Relaxed surfaces of GdCd7Zn8Te7AsSe8 (R3m)

Miller indices refer to the conventional cell with roughly a = 8.7 Å, c = 42.4 Å. A slab's termination, or an adsorbate's site, needn't be the most stable one. Unless it was free, the lattice is the bulk crystal's, which may come from another functional.

A (11-20) slab (3 As, 21 Cd, 3 Gd, 24 Se, 21 Te and 24 Zn atoms, net moment 21 μB), relaxed in r2SCAN with the first 32 atoms held:
96
Lattice="14.988 0 0 -5.0035 14.1402 0 0 0 26.3913" pbc="T T F"
Zn 6.15 13.995 12.02
Se -1.196 6.16 12.131
Te 3.575 2.594 12.211
Te 11.003 2.552 12.232
Cd 6.267 3.547 12.212
Cd 13.621 3.48 12.23
Se 6.283 6.193 12.219
Zn 1.136 7.022 12.191
Te 8.501 9.622 12.181
Te 1.073 9.664 12.202
Cd 11.119 10.55 12.183
Cd 3.765 10.617 12.201
Se 3.781 13.263 12.194
Zn -1.366 14.092 12.222
Se -3.698 13.23 12.281
Zn 8.651 6.925 12.393
Cd 7.597 0.036 14.371
Se -0.001 2.652 14.371
Se 7.526 2.678 14.371
Zn 2.315 3.471 14.371
Zn 9.794 3.694 14.371
Te 2.327 6.121 14.371
As 9.792 6.117 14.371
Gd 12.4 7.04 14.371
Cd 5.019 7.073 14.371
Se 5.012 9.729 14.371
Se -2.49 9.818 14.371
Zn -0.124 10.582 14.371
Zn 7.351 10.557 14.371
Te -0.109 13.22 14.371
Te 7.235 13.198 14.371
Cd 9.855 14.123 14.371
Te 10.938 2.531 7.711
Te 3.466 2.641 7.699
Se -1.298 6.302 7.681
Se 6.196 6.256 7.725
Te 0.963 9.726 7.692
Te 8.404 9.712 7.707
Se 3.746 13.337 7.721
Se -3.749 13.251 7.759
Cd 13.256 3.839 8.334
Zn 3.302 0.178 8.421
Cd 5.905 3.778 8.406
Zn 8.24 7.249 8.443
Zn 0.755 7.259 8.406
Cd 10.841 10.724 8.402
Cd 3.393 10.869 8.398
Zn 10.858 0.025 8.541
Cd 12.464 7.045 9.887
Cd 2.591 14.109 9.948
Gd 14.904 0.008 10.01
Se 0.016 2.784 10.034
Zn 9.894 3.406 9.957
Zn 2.419 3.469 9.967
Cd 5.097 7.071 9.981
Zn -0.116 10.501 9.952
Zn 7.322 10.709 9.961
Se 7.539 2.631 10.07
Te 2.397 6.124 10.053
Te 9.83 6.079 10.109
Se -2.45 9.701 10.094
Se 5.04 9.722 10.058
As 7.329 13.133 10.084
Te -0.11 13.166 10.083
Zn 8.711 6.877 16.414
Te 11.047 2.549 16.486
Te 3.62 2.565 16.491
Se 6.306 6.183 16.504
Te 1.119 9.648 16.516
Te 8.536 9.581 16.526
Se -3.705 13.245 16.457
Se 3.838 13.276 16.543
Cd 13.699 3.406 16.626
Cd 6.304 3.534 16.597
Se -1.213 6.136 16.637
Zn 1.151 6.976 16.626
Cd 3.834 10.619 16.623
Cd 11.139 10.567 16.597
Zn -1.355 14.039 16.572
Zn 6.25 14.009 16.771
Zn -0.527 10.793 18.142
Cd 7.155 0.255 18.168
Zn 9.487 3.707 18.176
Zn 2.053 3.753 18.167
Cd 4.714 7.389 18.173
Zn 7.042 10.985 18.208
Cd 12.037 7.32 18.267
As 7.454 13.266 18.706
Se 0.021 2.649 18.81
Se -2.597 9.843 18.83
Gd 10.02 14.027 18.785
Se 7.415 2.735 18.86
Te 2.271 6.212 18.875
Te 9.617 6.188 18.858
Se 4.998 9.864 18.855
Te -0.315 13.263 18.865

A (11-20) slab (3 As, 21 Cd, 3 Gd, 24 Se, 21 Te and 24 Zn atoms, net moment 21 μB), relaxed in r2SCAN:
96
Lattice="14.988 0 0 -5.0035 14.1402 0 0 0 28.4201" pbc="T T F"
Te 11.046 2.458 7.627
Se -1.279 6.24 7.638
Te 0.952 9.739 7.614
Se 3.87 13.325 7.728
Cd 13.282 3.81 8.346
Zn 0.693 7.31 8.322
Cd 3.311 10.919 8.354
Zn 10.972 0.019 8.532
Se 7.427 2.734 9.637
Cd 12.208 7.253 9.623
Cd 7.367 0.126 9.738
Zn 9.747 3.483 9.741
Te 9.674 6.129 9.719
Se -2.685 9.924 9.674
Te -0.396 13.309 9.672
Se 0.145 2.401 9.836
Zn -0.365 10.668 9.761
Gd -4.596 13.727 9.826
Te 2.44 6.081 9.856
Se 5.143 9.755 9.895
As 7.647 13.211 9.98
Zn 2.151 3.572 10.448
Cd 4.939 7.24 10.472
Zn 7.228 10.92 10.452
Se -1.192 6.108 11.806
Cd 6.514 3.375 11.941
Te 1.049 9.67 11.941
Se 3.819 13.268 11.909
Zn 6.21 14.013 11.888
Te 11.041 2.532 11.979
Cd 13.659 3.424 12.045
Zn 1.083 7.028 12.04
Cd 11.288 10.439 12.003
Zn -1.233 13.948 12.027
Te 3.73 2.512 12.131
Se 6.438 6.062 12.148
Zn 8.904 6.715 12.133
Te 8.63 9.492 12.091
Cd 3.725 10.639 12.091
Se -3.648 13.183 12.269
Cd 14.773 0.043 14.21
Se 7.645 2.601 14.21
Se 0.058 2.681 14.21
Zn 2.409 3.464 14.21
Zn 9.932 3.597 14.21
As 9.946 6.03 14.21
Te 2.341 6.128 14.21
Gd -2.405 6.884 14.21
Cd 5.081 6.994 14.21
Se -2.39 9.681 14.21
Se 5.03 9.672 14.21
Zn -0.028 10.503 14.21
Zn 7.399 10.461 14.21
Te 7.223 13.118 14.21
Te 0.017 13.151 14.21
Cd 2.774 14.09 14.21
Se -3.648 13.183 16.151
Te 3.73 2.512 16.29
Se 6.438 6.062 16.272
Zn 8.904 6.715 16.288
Te 8.63 9.492 16.329
Cd 3.725 10.639 16.329
Te 11.041 2.532 16.441
Cd 13.659 3.424 16.375
Zn 1.083 7.028 16.38
Cd 11.288 10.439 16.417
Zn -1.233 13.948 16.393
Cd 6.514 3.375 16.479
Te 1.049 9.67 16.479
Se 3.819 13.268 16.511
Zn 6.21 14.013 16.532
Se -1.192 6.108 16.615
Cd 4.939 7.24 17.948
Zn 2.151 3.572 17.972
Zn 7.228 10.92 17.968
As 7.647 13.211 18.44
Se 5.143 9.755 18.525
Se 0.145 2.401 18.584
Te 2.44 6.081 18.564
Gd -4.596 13.727 18.594
Cd 7.367 0.126 18.682
Zn 9.747 3.483 18.679
Te 9.674 6.129 18.702
Se -2.685 9.924 18.746
Zn -0.365 10.668 18.659
Te -0.396 13.309 18.748
Se 7.427 2.734 18.784
Cd 12.208 7.253 18.797
Zn 10.972 0.019 19.888
Cd 13.282 3.81 20.074
Zn 0.693 7.31 20.098
Cd 3.311 10.919 20.066
Se 3.87 13.325 20.692
Te 11.046 2.458 20.794
Se -1.279 6.24 20.783
Te 0.952 9.739 20.806

A (01-18) slab (3 As, 21 Cd, 3 Gd, 24 Se, 21 Te and 24 Zn atoms, net moment 21 μB), relaxed in r2SCAN with the first 32 atoms held:
96
Lattice="8.6599 0 0 0 24.4869 0 0 0 26.4807" pbc="T T F"
Zn 1.978 21.412 12.041
Zn 6.681 21.412 12.041
As 0 22.81 12.04
Te 4.33 22.759 12.017
Cd 2.142 2.972 12.098
Cd 6.518 2.972 12.098
Zn 2.149 9.095 12.107
Zn 6.511 9.095 12.107
Te 0 10.625 12.122
Te 4.33 10.588 12.06
Se 0 4.566 12.211
Cd 2.17 15.291 12.234
Cd 6.49 15.291 12.234
Se 0 16.822 12.229
Se 4.33 4.52 12.297
Se 4.33 16.821 12.252
Zn 0 5.983 14.217
Te 2.16 7.519 14.229
Te 6.5 7.519 14.229
Te 2.19 19.732 14.156
Te 6.47 19.732 14.156
Zn 4.33 6.01 14.287
Zn 0 18.254 14.255
Gd 0 24.407 14.3
Cd 4.33 24.364 14.285
Se 2.24 1.564 14.385
Se 6.42 1.564 14.385
Cd 4.33 12.236 14.392
Se 2.177 13.776 14.403
Se 6.483 13.776 14.403
Zn 4.33 18.086 14.391
Cd 0 12.279 14.463
Te 0 4.447 7.535
Te 0 16.814 7.566
Te 4.33 16.847 7.61
As 4.33 4.587 7.689
Se 4.33 10.839 7.721
Se 0 10.92 7.712
Se 4.33 23.049 7.754
Se 0 23.067 7.764
Zn 2.338 3.445 8.292
Zn 6.322 3.445 8.292
Zn 2.167 15.636 8.316
Zn 6.493 15.636 8.316
Cd 2.137 9.654 8.363
Cd 6.523 9.654 8.363
Cd 2.158 21.821 8.417
Cd 6.502 21.821 8.417
Zn 0 12.101 9.845
Zn 4.33 12.095 9.808
Zn 4.33 24.333 9.831
Te 2.132 1.327 9.869
Te 6.528 1.327 9.869
Cd 0 5.895 9.858
Te 2.169 13.621 9.947
Te 6.491 13.621 9.947
Gd 4.33 6.087 9.963
Cd 0 18.296 9.968
Cd 4.33 18.321 10.026
Zn 0 24.132 9.973
Se 2.036 7.682 10.074
Se 6.624 7.682 10.074
Se 2.154 19.85 10.122
Se 6.506 19.85 10.122
Te 0 16.569 16.289
As 4.33 16.676 16.318
Te 0 4.416 16.364
Te 4.33 4.438 16.421
Zn 2.363 15.251 16.4
Zn 6.297 15.251 16.4
Zn 2.173 2.89 16.504
Zn 6.486 2.89 16.504
Cd 2.24 21.174 16.542
Cd 6.419 21.174 16.542
Se 4.33 22.86 16.527
Cd 2.152 9.141 16.629
Cd 6.508 9.141 16.629
Se 0 10.74 16.63
Se 4.33 10.694 16.566
Se 0 22.764 16.605
Zn 0 0.21 18.04
Zn 4.33 0.239 18.006
Zn 4.33 12.588 18.033
Zn 0 12.68 18.059
Cd 0 18.614 18.094
Cd 0 6.526 18.176
Cd 4.33 6.562 18.215
Te 2.161 1.457 18.714
Te 6.498 1.457 18.714
Te 2.2 13.874 18.713
Te 6.459 13.874 18.713
Gd 4.33 17.99 18.682
Se 2.228 19.755 18.819
Se 6.432 19.755 18.819
Se 2.151 7.773 18.887
Se 6.509 7.773 18.887

A (01-15) slab (2 As, 14 Cd, 2 Gd, 16 Se, 14 Te and 16 Zn atoms, net moment 14 μB), relaxed in r2SCAN with the first 24 atoms held:
64
Lattice="8.6599 0 0 4.3299 18.8648 0 0 0 25.7818" pbc="T T F"
Zn 2.149 2.379 10.912
Zn 6.511 2.379 10.912
Zn 8.66 11.786 10.902
Zn 4.33 11.653 11.072
Se 2.177 7.461 12.073
Se 6.483 7.461 12.073
Se 8.66 16.834 12.145
Se 4.33 16.859 12.052
Cd 6.472 15.282 12.307
Cd 10.848 15.282 12.307
Cd 4.33 5.96 12.415
Cd 8.66 6.018 12.475
Te 2.16 1.331 13.338
Te 6.5 1.331 13.338
As 4.33 10.743 13.317
Te 8.66 10.688 13.307
Zn 2.351 9.383 13.639
Zn 6.308 9.383 13.639
Zn 4.33 18.699 13.679
Zn 8.66 18.741 13.741
Se 4.33 4.958 14.875
Se 8.66 4.962 14.898
Se 6.57 14.435 14.857
Se 10.75 14.435 14.857
Te 2.161 6.455 7.663
Te 6.499 6.455 7.663
Te 4.33 15.77 7.677
As 8.66 15.866 7.748
Zn 4.33 5.503 8.612
Zn 8.66 5.502 8.636
Zn 6.648 14.976 8.575
Zn 10.672 14.976 8.575
Se 2.083 0.705 9.204
Se 6.576 0.705 9.204
Se 4.33 10.107 9.233
Se 8.66 10.061 9.25
Cd 4.33 17.967 9.359
Cd 2.186 8.652 9.488
Cd 6.474 8.652 9.488
Gd 8.66 18.003 9.486
Te 4.33 3.823 10.64
Te 6.464 13.183 10.576
Te 10.855 13.183 10.576
Te 8.66 3.873 10.699
Gd 4.33 12.821 15.105
Cd 2.165 3.424 15.237
Cd 6.495 3.424 15.237
Cd 8.66 12.697 15.201
Zn 4.33 6.979 16.031
Zn 8.66 6.991 16.03
Zn 6.505 16.488 15.96
Zn 10.814 16.488 15.96
Te 2.166 8.313 16.312
Te 6.494 8.313 16.312
Te 4.33 17.794 16.328
Te 8.66 17.822 16.355
Cd 4.33 1.527 17.5
Cd 8.66 1.49 17.481
Cd 6.555 10.805 17.497
Cd 10.764 10.805 17.497
Se 4.33 12.107 17.816
Se 2.155 2.812 17.86
Se 6.505 2.812 17.86
Se 8.66 12.232 17.858

A (11-23) slab (3 As, 21 Cd, 3 Gd, 24 Se, 21 Te and 24 Zn atoms, net moment 21 μB), relaxed in r2SCAN with the first 35 atoms held:
96
Lattice="14.988 0 0 2.5018 14.7892 0 0 0 27.6391" pbc="T T F"
Zn 8.651 9.837 11.669
Zn 14.802 2.567 11.83
Zn 16.124 9.968 11.851
Zn 7.293 2.46 12.026
Te 8.501 4.886 12.046
Te 1.073 4.884 12.092
Te 2.393 12.272 12.113
Te 9.737 12.283 12.094
Cd 3.765 4.428 12.929
Cd 11.119 4.444 12.861
Cd 12.357 11.841 12.906
Cd 5.095 11.815 12.953
Se 13.792 14.103 13.121
Se 5.012 6.758 13.187
Se 6.283 14.164 13.192
Se 12.498 6.716 13.265
Zn 7.351 6.363 13.914
Zn 14.864 6.35 13.936
Zn 16.124 13.743 13.906
Zn 8.651 13.967 13.918
Te 8.501 8.733 14.14
As 7.29 1.302 14.154
Te 14.813 1.3 14.158
Te 16.061 8.695 14.167
Cd 2.518 0.845 14.994
Gd 9.899 0.861 14.964
Cd 3.765 8.24 15.004
Cd 11.119 8.288 14.954
Se 3.781 3.156 15.25
Se 12.485 10.565 15.25
Se 11.29 3.249 15.263
Se 5.025 10.552 15.274
Zn 6.15 2.654 15.809
Zn 13.622 2.785 15.991
Zn 14.802 10.173 15.97
Te 9.636 4.732 7.637
Te 2.408 4.842 7.701
Te 3.564 12.258 7.73
Te 10.922 12.173 7.778
Zn 1.703 2.726 8.687
Zn 2.917 10.122 8.713
Se 13.719 6.487 8.802
Se 6.297 6.766 8.781
Se 7.546 14.103 8.837
Zn 10.283 10.033 8.86
Se 14.99 14.15 8.864
Cd 11.88 4.544 9.032
Cd 13.311 12.251 9.114
Cd 4.849 4.717 9.173
Cd 5.976 12.14 9.203
Zn 8.592 6.125 9.498
Zn 15.879 5.916 9.646
Zn 17.084 13.401 9.705
Zn 9.797 13.69 9.801
Te 8.452 1.222 9.944
Te 1.098 0.895 10.206
Te 2.332 8.261 10.203
As 9.8 8.256 10.233
Cd 11.062 0.708 10.699
Cd 3.953 0.567 10.831
Cd 5.216 7.911 10.82
Gd 12.54 7.982 10.781
Se 5.005 2.985 11.105
Se 12.501 2.963 11.103
Se 6.271 10.347 11.08
Se 13.815 10.463 11.057
Zn 7.355 10.153 16.052
Te 7.39 5.031 16.177
Te 15.019 5.051 16.206
Te 8.615 12.494 16.21
Te 16.087 12.494 16.242
Cd 3.797 12.109 17.084
Cd 11.217 11.905 17.237
Cd 10.03 4.563 17.255
Se 3.845 6.923 17.326
Se 11.366 6.959 17.267
Cd 2.736 4.403 17.361
Zn 13.804 6.932 17.428
Se 5.057 14.413 17.38
Zn 6.256 6.939 17.457
Zn 7.494 14.411 17.511
Se 12.437 14.377 17.488
Zn 14.864 14.405 17.531
As 7.509 8.839 18.159
Te 13.454 1.716 18.414
Te 5.943 1.785 18.391
Te 14.719 9.093 18.421
Cd 2.446 8.8 18.472
Cd 1.231 1.607 18.661
Cd 8.668 1.796 18.754
Zn 5.702 9.921 19.026
Gd 10.021 8.266 19.295
Se 11.059 10.608 19.489
Se 3.7 10.882 19.492
Se 2.431 3.54 19.7
Se 10.01 3.738 19.652
